Relaxed point defects in Hf7ZrO16 (P-1)

Each is one defect in a periodic cell, named by the atoms that it adds and removes. Nearby atoms may have rearranged, and its site needn't be the most stable one. Unless it was free, the lattice is the bulk crystal's, which may come from another functional.

W in place of one Zr atom (Hf28O64WZr3, atomic moments summing to 1.9 μB), loosely relaxed in HSE06:
96
Lattice="5.1109 -3.9382 -7.9499 -6.3198 -8.2262 0.003 -5.5709 4.271 -7.9427" pbc="T T T"
O -4.416 -5.317 -15.019
O -1.265 -1.217 -15.012
O -7.1 -6.057 -14.004
O -4.001 -1.937 -14.037
Hf -3.652 -4.034 -13.633
Hf -0.492 0.079 -13.634
O -2.523 -5.736 -13.034
O 0.629 -1.621 -13.032
Hf -6.604 -5.029 -12.188
Hf -3.472 -0.91 -12.198
O -5.66 -7.066 -12.022
O -2.512 -2.949 -12.044
O -4.506 -4.781 -11.803
O -1.362 -0.661 -11.815
Hf -0.416 -2.702 -11.658
Hf -3.559 -6.812 -11.644
O 1.524 -3.354 -11.065
O -3.812 0.754 -11.057
O -1.619 -7.462 -11.05
O -6.98 -3.374 -11.04
O -7.653 -6.106 -10.798
O -4.471 -1.987 -10.786
Hf -6.532 -7.8 -10.199
Hf -3.366 -3.693 -10.199
O -4.317 -8.175 -10.033
O -9.656 -4.085 -10.036
O -1.156 -4.075 -10.05
O -6.499 0.043 -10.028
O -3.057 -5.786 -9.82
O 0.075 -1.671 -9.832
Hf -0.849 -6.169 -9.661
Zr -6.202 -2.066 -9.667
Zr 2.307 -2.057 -9.683
Hf -3.044 2.045 -9.667
O 0.261 -7.88 -9.079
O -5.067 -3.788 -9.06
O 3.436 -3.772 -9.065
O -1.919 0.336 -9.066
O -5.759 -6.52 -8.801
O -2.599 -2.429 -8.789
Hf -3.817 -7.156 -8.203
Hf -9.173 -3.053 -8.214
Hf -0.652 -3.049 -8.219
Hf -6.007 1.06 -8.208
O -8.216 -5.091 -8.062
O 0.285 -5.093 -8.079
O -2.864 -9.176 -8.039
O -5.054 -0.977 -8.028
O -3.91 1.301 -7.853
O -1.706 -6.896 -7.816
O -7.071 -2.812 -7.824
O 1.436 -2.804 -7.837
Hf -0.77 -8.93 -7.667
Hf -6.117 -4.844 -7.672
Hf 2.374 -4.834 -7.68
Hf -2.958 -0.738 -7.678
O -4.169 -5.485 -7.073
O -1.015 -1.384 -7.081
O -4.865 -8.237 -6.827
O -10.218 -4.12 -6.827
O -1.652 -4.148 -6.803
O -7.058 -0.017 -6.826
W -0.587 -5.827 -6.271
Hf -3.737 -9.936 -6.227
Zr -9.082 -5.835 -6.219
Hf -5.929 -1.722 -6.223
O -6.856 -6.225 -6.06
O -3.702 -2.126 -6.062
O 2.873 -3.805 -5.862
O -2.462 0.279 -5.86
O -0.288 -7.914 -5.833
O -5.62 -3.815 -5.849
Hf -3.394 -4.206 -5.687
Hf -0.247 -0.096 -5.689
O -2.244 -5.925 -5.109
O 0.877 -1.789 -5.093
O -2.975 -8.66 -4.838
O -8.303 -4.539 -4.831
O 0.182 -4.543 -4.843
O -5.152 -0.434 -4.849
Hf -6.363 -5.189 -4.245
Hf -3.215 -1.087 -4.246
O -5.421 -7.231 -4.079
O -2.27 -3.121 -4.078
O -4.253 -4.952 -3.894
O -1.12 -0.832 -3.871
Hf -3.32 -6.985 -3.717
Hf -0.171 -2.877 -3.719
O -7.408 -6.273 -2.867
O -4.261 -2.157 -2.86
Hf -6.287 -7.971 -2.252
Hf -3.135 -3.85 -2.25
O -2.854 -5.944 -1.886
O 0.326 -1.834 -1.886
O -5.532 -6.676 -0.864
O -2.373 -2.565 -0.868

W in place of one Zr atom (Hf28O64WZr3, charge -1, atomic moments summing to 1 μB), loosely relaxed in HSE06:
96
Lattice="5.1109 -3.9382 -7.9499 -6.3198 -8.2262 0.003 -5.5709 4.271 -7.9427" pbc="T T T"
O -4.407 -5.315 -15.035
O -1.273 -1.212 -15.01
O -7.104 -6.062 -14.006
O -3.958 -1.946 -14.031
Hf -3.663 -4.028 -13.637
Hf -0.504 0.077 -13.637
O -2.527 -5.738 -13.037
O 0.626 -1.621 -13.031
Hf -6.599 -5.024 -12.194
Hf -3.486 -0.908 -12.19
O -5.661 -7.067 -12.024
O -2.517 -2.95 -12.043
O -4.503 -4.78 -11.795
O -1.36 -0.661 -11.809
Hf -0.425 -2.705 -11.653
Hf -3.557 -6.811 -11.642
O -1.63 -7.466 -11.062
O 1.518 -3.36 -11.065
O -6.981 -3.377 -11.032
O -3.803 0.754 -11.03
O -7.654 -6.108 -10.798
O -4.474 -1.994 -10.774
Hf -6.533 -7.8 -10.198
Hf -3.362 -3.693 -10.2
O -1.177 -4.07 -10.068
O -4.319 -8.182 -10.035
O -9.661 -4.09 -10.026
O -6.503 0.042 -10.01
O -3.065 -5.787 -9.819
O 0.076 -1.674 -9.833
Zr -6.207 -2.064 -9.664
Zr 2.301 -2.07 -9.67
Hf -3.042 2.049 -9.656
Hf -0.856 -6.173 -9.645
O 0.261 -7.886 -9.092
O -5.066 -3.787 -9.053
O 3.425 -3.775 -9.054
O -1.91 0.339 -9.052
O -5.764 -6.519 -8.803
O -2.595 -2.423 -8.792
Hf -3.818 -7.169 -8.206
O 0.308 -5.089 -8.234
Hf -9.178 -3.051 -8.218
Hf -0.641 -3.069 -8.217
Hf -6.017 1.068 -8.202
O -8.215 -5.092 -8.056
O -2.868 -9.187 -8.033
O -5.051 -0.979 -8.023
O -1.737 -6.921 -7.834
O -7.071 -2.81 -7.825
O 1.436 -2.787 -7.817
O -3.913 1.3 -7.846
Hf -0.767 -8.903 -7.658
Hf -6.116 -4.847 -7.671
Hf 2.32 -4.837 -7.655
Hf -2.951 -0.743 -7.674
O -4.176 -5.494 -7.075
O -1.016 -1.398 -7.066
O -1.68 -4.167 -6.856
O -4.868 -8.236 -6.821
O -10.223 -4.121 -6.827
O -7.058 -0.022 -6.826
W -0.557 -5.801 -6.318
Hf -3.74 -9.94 -6.222
Zr -9.086 -5.837 -6.221
Hf -5.929 -1.725 -6.221
O -6.861 -6.229 -6.055
O -3.701 -2.129 -6.064
O -5.626 -3.82 -5.853
O -2.464 0.28 -5.857
O -0.279 -7.941 -5.82
O 2.863 -3.801 -5.845
Hf -3.384 -4.225 -5.68
Hf -0.25 -0.101 -5.684
O -2.252 -5.9 -5.078
O 0.88 -1.778 -5.076
O -5.154 -0.43 -4.854
O -2.97 -8.656 -4.841
O -8.312 -4.543 -4.833
O 0.194 -4.528 -4.8
Hf -6.367 -5.191 -4.24
Hf -3.217 -1.096 -4.246
O -5.425 -7.23 -4.072
O -2.264 -3.12 -4.084
O -4.273 -4.946 -3.884
O -1.124 -0.826 -3.864
Hf -3.311 -6.965 -3.731
Hf -0.165 -2.892 -3.712
O -7.417 -6.276 -2.861
O -4.272 -2.178 -2.892
Hf -3.138 -3.845 -2.252
Hf -6.292 -7.972 -2.239
O -2.855 -5.943 -1.883
O 0.324 -1.832 -1.871
O -5.537 -6.672 -0.858
O -2.383 -2.565 -0.861

W in place of one Zr atom (Hf28O64WZr3, charge -2), loosely relaxed in HSE06:
96
Lattice="5.1109 -3.9382 -7.9499 -6.3198 -8.2262 0.003 -5.5709 4.271 -7.9427" pbc="T T T"
O -4.389 -5.268 -15.06
O -1.255 -1.192 -15.03
O -3.841 -1.948 -14.062
O -7.116 -6.069 -13.999
Hf -3.672 -4.008 -13.629
Hf -0.522 0.081 -13.64
O -2.538 -5.731 -13.049
O 0.618 -1.618 -13.037
Hf -6.598 -5.029 -12.191
Hf -3.525 -0.913 -12.203
O -5.664 -7.061 -12.019
O -2.532 -2.955 -12.03
O -4.498 -4.783 -11.771
O -1.371 -0.665 -11.816
Hf -0.434 -2.695 -11.652
Hf -3.557 -6.8 -11.642
O -1.633 -7.448 -11.086
O 1.513 -3.348 -11.073
O -6.987 -3.38 -11.018
O -3.8 0.767 -11.027
O -7.663 -6.108 -10.784
O -4.479 -1.985 -10.757
Hf -6.545 -7.797 -10.2
Hf -3.366 -3.692 -10.193
O -1.191 -4.055 -10.076
O -4.321 -8.173 -10.037
O -9.667 -4.077 -10.015
O -6.498 0.047 -10.017
O -3.067 -5.783 -9.816
O 0.075 -1.663 -9.84
Zr -6.215 -2.058 -9.663
Zr 2.303 -2.069 -9.669
Hf -3.052 2.059 -9.657
Hf -0.858 -6.168 -9.642
O 0.242 -7.895 -9.157
O 3.414 -3.764 -9.057
O -5.074 -3.783 -9.047
O -1.918 0.344 -9.047
O -5.773 -6.519 -8.804
O -2.602 -2.41 -8.793
O 0.322 -5.079 -8.306
Hf -3.821 -7.173 -8.208
Hf -0.652 -3.066 -8.215
Hf -9.198 -3.026 -8.219
Hf -6.028 1.081 -8.205
O -2.878 -9.183 -8.027
O -8.218 -5.084 -8.05
O -5.055 -0.974 -8.024
O -1.759 -6.934 -7.85
O -7.081 -2.801 -7.828
O 1.424 -2.772 -7.813
O -3.917 1.308 -7.847
Hf -6.118 -4.841 -7.668
Hf -2.958 -0.738 -7.672
Hf -0.752 -8.833 -7.625
Hf 2.292 -4.845 -7.642
O -4.178 -5.489 -7.081
O -1.016 -1.376 -7.069
O -1.664 -4.146 -6.867
O -4.869 -8.223 -6.813
O -10.218 -4.1 -6.816
O -7.053 -0.014 -6.826
W -0.497 -5.843 -6.376
Hf -3.734 -9.937 -6.226
Zr -9.091 -5.824 -6.217
Hf -5.932 -1.717 -6.224
O -6.861 -6.222 -6.055
O -3.7 -2.121 -6.065
O -5.633 -3.811 -5.862
O -2.469 0.292 -5.861
O 2.859 -3.792 -5.844
O -0.302 -7.992 -5.742
Hf -3.344 -4.233 -5.705
Hf -0.249 -0.094 -5.677
O -2.244 -5.917 -5.106
O 0.878 -1.766 -5.078
O -5.162 -0.422 -4.857
O -2.978 -8.662 -4.831
O -8.315 -4.537 -4.832
O 0.207 -4.507 -4.807
Hf -3.22 -1.09 -4.251
Hf -6.359 -5.179 -4.247
O -5.422 -7.218 -4.065
O -2.258 -3.114 -4.091
O -4.262 -4.942 -3.911
O -1.133 -0.813 -3.868
Hf -3.302 -6.959 -3.745
Hf -0.158 -2.887 -3.717
O -7.415 -6.257 -2.863
O -4.28 -2.172 -2.916
Hf -3.147 -3.836 -2.27
Hf -6.298 -7.95 -2.226
O -2.857 -5.931 -1.898
O 0.322 -1.817 -1.873
O -5.542 -6.652 -0.85
O -2.388 -2.569 -0.874

Ta in place of one Hf atom (Hf27O64TaZr4, charge -1, atomic moments summing to 1.6 μB), loosely relaxed in r2SCAN:
96
Lattice="5.1109 -3.9382 -7.9499 -6.3198 -8.2262 0.003 -5.5709 4.271 -7.9427" pbc="T T T"
O -4.411 -5.328 -15.017
O -1.255 -1.218 -15.01
O -7.097 -6.061 -14.014
O -3.925 -1.928 -14.016
Hf -3.646 -4.027 -13.638
Hf -0.485 0.082 -13.636
O -2.514 -5.727 -13.024
O 0.638 -1.614 -13.032
Hf -6.606 -5.027 -12.195
Hf -3.433 -0.902 -12.18
O -2.505 -2.948 -12.056
O -5.654 -7.063 -12.036
O -4.513 -4.77 -11.803
O -1.349 -0.656 -11.804
Hf -3.561 -6.805 -11.642
Hf -0.415 -2.709 -11.649
O 1.524 -3.362 -11.099
O -1.634 -7.469 -11.032
O -6.974 -3.374 -11.038
O -3.803 0.754 -11.02
O -7.657 -6.104 -10.812
O -4.474 -1.993 -10.804
Hf -6.523 -7.803 -10.197
Hf -3.346 -3.696 -10.2
O -1.146 -4.092 -10.145
O -4.322 -8.17 -10.039
O -9.658 -4.088 -10.036
O -6.495 0.046 -10.031
O -3.077 -5.776 -9.819
O 0.07 -1.647 -9.826
Hf -0.864 -6.143 -9.66
Zr -6.197 -2.061 -9.664
Hf -3.036 2.05 -9.657
Zr 2.247 -2.08 -9.644
O 0.273 -7.867 -9.056
O 3.428 -3.781 -9.058
O -5.05 -3.778 -9.037
O -1.9 0.348 -9.048
O -5.763 -6.503 -8.817
O -2.565 -2.412 -8.837
Ta -0.627 -3.076 -8.264
Hf -3.818 -7.165 -8.208
Hf -9.168 -3.051 -8.214
Hf -6 1.06 -8.207
O -8.208 -5.09 -8.07
O 0.308 -5.12 -8.135
O -2.863 -9.186 -8.041
O -5.041 -0.98 -8.041
O -1.734 -6.914 -7.852
O -7.075 -2.81 -7.818
O -3.908 1.299 -7.848
Hf -0.783 -8.933 -7.682
Hf -6.114 -4.847 -7.667
Hf 2.37 -4.829 -7.672
O 1.465 -2.778 -7.745
Hf -2.936 -0.76 -7.681
O -4.197 -5.516 -7.052
O -1.002 -1.409 -7.065
O -1.749 -4.146 -6.856
O -7.064 -0.026 -6.85
O -4.869 -8.238 -6.836
O -10.225 -4.12 -6.846
Hf -3.738 -9.947 -6.228
Zr -9.075 -5.845 -6.221
Zr -0.583 -5.777 -6.237
Hf -5.921 -1.727 -6.229
O -6.858 -6.23 -6.059
O -3.71 -2.125 -6.078
O -2.457 0.271 -5.867
O -0.28 -7.929 -5.848
O -5.63 -3.81 -5.843
O 2.889 -3.807 -5.827
Hf -3.402 -4.206 -5.697
Hf -0.251 -0.112 -5.703
O -2.299 -5.9 -5.057
O 0.896 -1.77 -5.048
O -5.151 -0.418 -4.887
O -2.967 -8.637 -4.849
O -8.305 -4.52 -4.847
O 0.202 -4.518 -4.804
Hf -3.219 -1.09 -4.256
Hf -6.375 -5.193 -4.228
O -5.428 -7.235 -4.079
O -2.263 -3.124 -4.081
O -1.13 -0.826 -3.854
O -4.294 -4.941 -3.848
Hf -3.35 -6.982 -3.701
Hf -0.174 -2.851 -3.694
O -7.435 -6.279 -2.871
O -4.274 -2.171 -2.89
Hf -6.308 -7.963 -2.255
Hf -3.146 -3.849 -2.254
O -2.857 -5.944 -1.875
O 0.318 -1.824 -1.869
O -5.534 -6.667 -0.882
O -2.371 -2.557 -0.877

Ta in place of one Hf atom (Hf27O64TaZr4, atomic moments summing to 0.8 μB), loosely relaxed in r2SCAN:
96
Lattice="5.1109 -3.9382 -7.9499 -6.3198 -8.2262 0.003 -5.5709 4.271 -7.9427" pbc="T T T"
O -4.413 -5.336 -15.018
O -1.257 -1.222 -15.009
O -7.101 -6.062 -14.012
O -3.926 -1.948 -14.011
Hf -3.64 -4.045 -13.638
Hf -0.486 0.081 -13.636
O -2.511 -5.738 -13.024
O 0.634 -1.623 -13.027
Hf -6.608 -5.033 -12.189
Hf -3.433 -0.904 -12.181
O -5.657 -7.067 -12.034
O -2.495 -2.965 -12.041
O -4.513 -4.773 -11.802
O -1.352 -0.659 -11.805
Hf -0.415 -2.71 -11.654
Hf -3.567 -6.81 -11.645
O 1.517 -3.365 -11.085
O -1.633 -7.477 -11.03
O -6.973 -3.368 -11.047
O -3.808 0.754 -11.03
O -7.66 -6.104 -10.809
O -4.474 -1.992 -10.808
Hf -6.532 -7.798 -10.196
Hf -3.366 -3.704 -10.205
O -4.333 -8.18 -10.036
O -9.661 -4.086 -10.042
O -1.153 -4.079 -10.047
O -6.499 0.047 -10.034
O -3.066 -5.78 -9.828
O 0.047 -1.665 -9.812
Hf -0.861 -6.175 -9.665
Zr -6.201 -2.06 -9.667
Hf -3.042 2.054 -9.663
Zr 2.245 -2.079 -9.646
O 0.275 -7.87 -9.052
O -1.909 0.351 -9.051
O -5.052 -3.775 -9.04
O 3.411 -3.774 -9.042
O -5.761 -6.505 -8.816
O -2.553 -2.402 -8.843
Hf -3.817 -7.163 -8.209
Hf -9.166 -3.058 -8.215
Ta -0.657 -3.059 -8.239
Hf -6.002 1.059 -8.208
O -8.21 -5.091 -8.07
O 0.285 -5.081 -8.077
O -2.876 -9.198 -8.04
O -5.04 -0.98 -8.044
O -1.729 -6.922 -7.85
O -7.073 -2.814 -7.819
O -3.911 1.299 -7.848
Hf -0.787 -8.952 -7.681
Hf -6.116 -4.847 -7.669
Hf 2.372 -4.84 -7.665
O 1.4 -2.767 -7.734
Hf -2.949 -0.743 -7.687
O -4.173 -5.495 -7.067
O -0.971 -1.386 -7.111
O -1.7 -4.112 -6.879
O -4.86 -8.224 -6.823
O -10.225 -4.125 -6.842
O -7.058 -0.032 -6.846
Hf -3.741 -9.941 -6.217
Zr -9.077 -5.844 -6.221
Zr -0.572 -5.831 -6.219
Hf -5.92 -1.73 -6.23
O -6.854 -6.229 -6.062
O -3.701 -2.122 -6.082
O -0.281 -7.939 -5.851
O -2.449 0.261 -5.873
O -5.619 -3.814 -5.841
O 2.883 -3.807 -5.84
Hf -3.414 -4.198 -5.698
Hf -0.243 -0.1 -5.697
O -2.292 -5.89 -5.075
O 0.885 -1.77 -5.054
O -5.156 -0.433 -4.866
O -2.969 -8.639 -4.844
O -8.304 -4.526 -4.844
O 0.199 -4.521 -4.832
Hf -3.219 -1.093 -4.252
Hf -6.377 -5.2 -4.229
O -5.434 -7.232 -4.075
O -2.267 -3.124 -4.09
O -4.287 -4.936 -3.864
O -1.132 -0.826 -3.857
Hf -3.347 -6.983 -3.703
Hf -0.177 -2.856 -3.698
O -7.444 -6.281 -2.867
O -4.275 -2.165 -2.873
Hf -6.314 -7.968 -2.252
Hf -3.139 -3.854 -2.256
O -2.86 -5.944 -1.877
O 0.312 -1.826 -1.871
O -5.539 -6.674 -0.88
O -2.378 -2.561 -0.868

Ta in place of one Hf atom (Hf55O128TaZr8, charge +1), relaxed in r2SCAN:
192
Lattice="10.6818 -8.2092 -0.0072 11.4307 4.288 -7.9529 1.2089 12.1643 7.9469" pbc="T T T"
O 18.444 -0.001 -6.85
O 13.092 4.123 -6.846
Hf 19.577 -1.703 -6.244
Zr 14.243 2.403 -6.226
O 16.469 2.015 -6.071
O 11.105 6.116 -6.075
O 19.872 -3.79 -5.851
O 14.538 0.295 -5.853
Hf 16.751 -0.076 -5.699
Hf 11.398 4.034 -5.699
O 17.881 -1.776 -5.077
O 12.523 2.346 -5.065
O 11.847 -0.408 -4.864
O 20.347 -0.404 -4.869
O 17.221 -4.492 -4.831
O 15.013 3.721 -4.847
Hf 13.781 -1.072 -4.256
Hf 8.469 3.027 -4.259
Hf 16.956 3.06 -4.25
Hf 11.599 7.155 -4.261
O 14.738 -3.102 -4.1
O 9.395 1.004 -4.101
O 17.906 0.998 -4.083
O 12.514 5.134 -4.062
O 15.879 -0.819 -3.857
O 10.524 3.307 -3.851
O 19.037 3.304 -3.874
O 13.689 7.405 -3.867
Hf 16.806 -2.836 -3.715
Hf 11.475 1.247 -3.71
Hf 19.984 1.261 -3.729
Hf 14.641 5.379 -3.703
O 13.407 0.586 -3.106
O 8.127 4.745 -3.056
O 16.577 4.714 -3.097
O 11.226 8.793 -3.107
O 12.728 -2.149 -2.882
O 7.416 1.982 -2.874
O 15.905 1.961 -2.887
O 19.049 6.077 -2.884
O 13.717 10.179 -2.887
O 10.48 6.088 -2.837
Hf 13.858 -3.842 -2.267
Hf 8.528 0.262 -2.262
Hf 17.019 0.27 -2.27
Hf 11.687 4.368 -2.26
Hf 20.179 4.382 -2.268
Hf 14.847 8.484 -2.263
O 10.732 -0.123 -2.105
O 5.402 4.006 -2.104
O 13.887 4.005 -2.109
O 8.571 8.001 -2.101
O 17.055 8.098 -2.108
O 11.705 12.217 -2.104
O 14.148 -5.929 -1.888
O 8.82 -1.819 -1.879
O 17.367 -1.823 -1.893
O 11.958 2.3 -1.882
O 20.454 2.274 -1.895
O 15.139 6.402 -1.881
Hf 11.03 -2.215 -1.725
Zr 5.687 1.893 -1.73
Zr 14.186 1.901 -1.733
Ta 8.837 5.987 -1.733
Hf 17.352 6.011 -1.726
Zr 12.006 10.113 -1.728
O 12.17 -3.912 -1.108
O 6.839 0.185 -1.102
O 15.337 0.178 -1.117
O 18.486 4.305 -1.115
O 9.957 4.354 -1.119
O 13.153 8.396 -1.107
O 11.474 -6.655 -0.895
O 6.13 -2.549 -0.88
O 14.639 -2.541 -0.893
O 9.298 1.577 -0.896
O 17.817 1.556 -0.917
O 12.441 5.667 -0.891
O 20.946 5.681 -0.889
O 15.612 9.786 -0.891
Hf 8.069 -3.205 -0.269
Hf 2.727 0.898 -0.269
Hf 11.232 0.905 -0.278
Hf 5.868 5.006 -0.265
Hf 14.395 5.017 -0.277
Hf 9.053 9.114 -0.273
Hf 17.551 9.134 -0.278
Hf 12.206 13.236 -0.273
O 9.987 7.049 -0.173
O 9.019 -5.241 -0.102
O 3.679 -1.135 -0.125
O 12.182 -1.126 -0.136
O 6.844 2.998 -0.091
O 15.346 2.982 -0.112
O 18.501 7.096 -0.133
O 13.156 11.197 -0.105
O 7.994 5.283 0.018
O 10.162 -2.963 0.091
O 4.822 1.147 0.122
O 13.322 1.149 0.115
O 16.482 5.261 0.092
O 11.13 9.345 0.127
O 19.642 9.378 0.117
O 14.296 13.48 0.093
Hf 11.11 -4.999 0.256
Hf 5.772 -0.891 0.267
Hf 14.27 -0.88 0.263
Hf 8.925 3.207 0.265
Hf 17.434 3.223 0.25
Hf 12.093 7.327 0.259
Hf 20.592 7.343 0.254
Hf 15.25 11.446 0.258
O 10.871 2.584 0.848
O 7.707 -1.547 0.882
O 2.366 2.559 0.879
O 5.533 6.671 0.872
O 14.026 6.676 0.871
O 8.692 10.769 0.868
O 17.191 10.794 0.872
O 11.841 14.893 0.884
O 10.168 -0.156 1.093
O 4.825 3.928 1.098
O 13.337 3.937 1.09
O 7.996 8.052 1.097
O 16.493 8.067 1.1
O 11.15 12.147 1.092
Zr 11.315 -1.878 1.714
Hf 5.963 2.229 1.718
Hf 14.47 2.238 1.708
Zr 9.139 6.348 1.729
Zr 17.636 6.351 1.721
Hf 12.288 10.453 1.714
O 8.183 1.84 1.86
O 2.853 5.943 1.871
O 11.353 5.957 1.869
O 6.002 10.051 1.866
O 14.497 10.063 1.87
O 9.178 14.171 1.885
O 11.597 -3.991 2.104
O 6.264 0.145 2.1
O 14.768 0.148 2.089
O 9.412 4.24 2.074
O 17.933 4.238 2.077
O 12.587 8.364 2.089
Hf 8.472 -0.241 2.248
Hf 11.641 3.866 2.243
Hf 14.793 7.981 2.244
Hf 9.458 12.07 2.245
Hf 3.132 3.853 2.258
Hf 6.293 7.972 2.253
O 9.595 -1.946 2.871
O 4.267 2.162 2.873
O 12.768 2.169 2.857
O 7.416 6.264 2.86
O 15.922 6.287 2.872
O 10.589 10.385 2.868
O 12.088 -0.564 3.091
O 6.736 3.525 3.083
O 15.243 3.537 3.076
O 9.909 7.656 3.092
Hf 8.673 2.865 3.695
Hf 3.342 6.984 3.703
Hf 11.849 6.995 3.698
Hf 6.496 11.081 3.694
O 12.788 4.944 3.845
O 9.619 0.834 3.852
O 4.282 4.933 3.857
O 7.441 9.051 3.852
O 10.766 3.13 4.071
O 5.426 7.233 4.081
O 13.928 7.246 4.081
O 8.59 11.349 4.086
Hf 11.713 1.095 4.237
Hf 6.362 5.182 4.239
Hf 14.867 5.192 4.233
Hf 9.532 9.316 4.247
O 8.301 4.522 4.838
O 6.128 12.744 4.84
O 2.968 8.641 4.856
O 11.47 8.651 4.852
O 10.793 5.904 5.056
O 5.437 10.009 5.069
Hf 11.917 4.206 5.68
Hf 6.569 8.317 5.69
O 8.782 7.948 5.845
O 3.444 12.03 5.845
O 12.207 2.122 6.062
O 6.852 6.224 6.063
Zr 9.077 5.84 6.212
Hf 3.739 9.94 6.226
O 10.224 4.122 6.839
O 4.874 8.242 6.843

Ta in place of one Hf atom (Hf27O64TaZr4, charge +1), loosely relaxed in HSE06:
96
Lattice="5.1109 -3.9382 -7.9499 -6.3198 -8.2262 0.003 -5.5709 4.271 -7.9427" pbc="T T T"
O -4.41 -5.336 -15.026
O -1.249 -1.213 -15.026
O -7.102 -6.066 -14.01
O -3.93 -1.946 -14.001
Hf -3.645 -4.049 -13.636
Hf -0.49 0.076 -13.641
O -2.521 -5.736 -13.029
O 0.625 -1.624 -13.036
Hf -6.61 -5.024 -12.198
Hf -3.429 -0.928 -12.197
O -5.696 -7.042 -11.993
O -2.5 -2.947 -12.029
O -4.512 -4.773 -11.806
O -1.357 -0.65 -11.803
Hf -0.411 -2.709 -11.65
Hf -3.562 -6.799 -11.635
O -6.971 -3.37 -11.056
O 1.522 -3.353 -11.059
O -1.629 -7.456 -11.045
O -3.761 0.804 -11.004
O -7.726 -6.084 -10.758
O -4.471 -1.97 -10.795
Hf -6.522 -7.807 -10.195
Hf -3.363 -3.691 -10.198
O -4.32 -8.172 -10.038
O -9.637 -4.181 -10.027
O -1.157 -4.072 -10.036
O -6.499 0.045 -10.036
O -3.066 -5.776 -9.822
O 0.073 -1.656 -9.829
Hf -0.856 -6.17 -9.663
Zr -6.198 -2.069 -9.668
Zr 2.303 -2.053 -9.676
Ta -3.053 2.03 -9.676
O 0.271 -7.876 -9.063
O -5.064 -3.776 -9.058
O 3.438 -3.778 -9.071
O -1.946 0.401 -9.071
O -5.767 -6.517 -8.814
O -2.594 -2.389 -8.818
Hf -3.814 -7.159 -8.21
Hf -9.161 -3.061 -8.205
Hf -0.66 -3.046 -8.214
Hf -6.027 1.051 -8.204
O -8.23 -5.132 -8.096
O 0.291 -5.081 -8.062
O -2.867 -9.196 -8.044
O -5.055 -0.959 -8.025
O -3.892 1.334 -7.929
O -1.72 -6.918 -7.848
O -7.073 -2.832 -7.824
O 1.437 -2.803 -7.834
Hf -0.775 -8.958 -7.688
Hf -6.11 -4.85 -7.675
Hf 2.383 -4.833 -7.683
Hf -2.966 -0.749 -7.672
O -4.18 -5.491 -7.077
O -1.016 -1.355 -7.099
O -4.864 -8.235 -6.826
O -10.206 -4.12 -6.818
O -1.703 -4.103 -6.82
O -7.058 -0.027 -6.829
Hf -3.743 -9.94 -6.232
Zr -9.076 -5.825 -6.199
Zr -0.575 -5.823 -6.219
Hf -5.927 -1.725 -6.217
O -6.859 -6.219 -6.056
O -3.709 -2.11 -6.068
O -0.285 -7.947 -5.851
O -2.476 0.29 -5.868
O -5.621 -3.813 -5.849
O 2.876 -3.809 -5.85
Hf -3.417 -4.198 -5.694
Hf -0.245 -0.089 -5.694
O -2.296 -5.901 -5.083
O 0.869 -1.796 -5.09
O -2.969 -8.657 -4.845
O -8.31 -4.532 -4.825
O 0.214 -4.521 -4.812
O -5.158 -0.434 -4.841
Hf -6.363 -5.18 -4.235
Hf -3.226 -1.084 -4.243
O -5.414 -7.24 -4.066
O -2.268 -3.114 -4.082
O -4.277 -4.935 -3.866
O -1.12 -0.83 -3.865
Hf -3.33 -6.981 -3.721
Hf -0.194 -2.854 -3.711
O -7.409 -6.273 -2.864
O -4.261 -2.159 -2.856
Hf -6.303 -7.967 -2.259
Hf -3.148 -3.859 -2.257
O -2.857 -5.97 -1.888
O 0.371 -1.844 -1.891
O -5.504 -6.693 -0.894
O -2.365 -2.567 -0.871
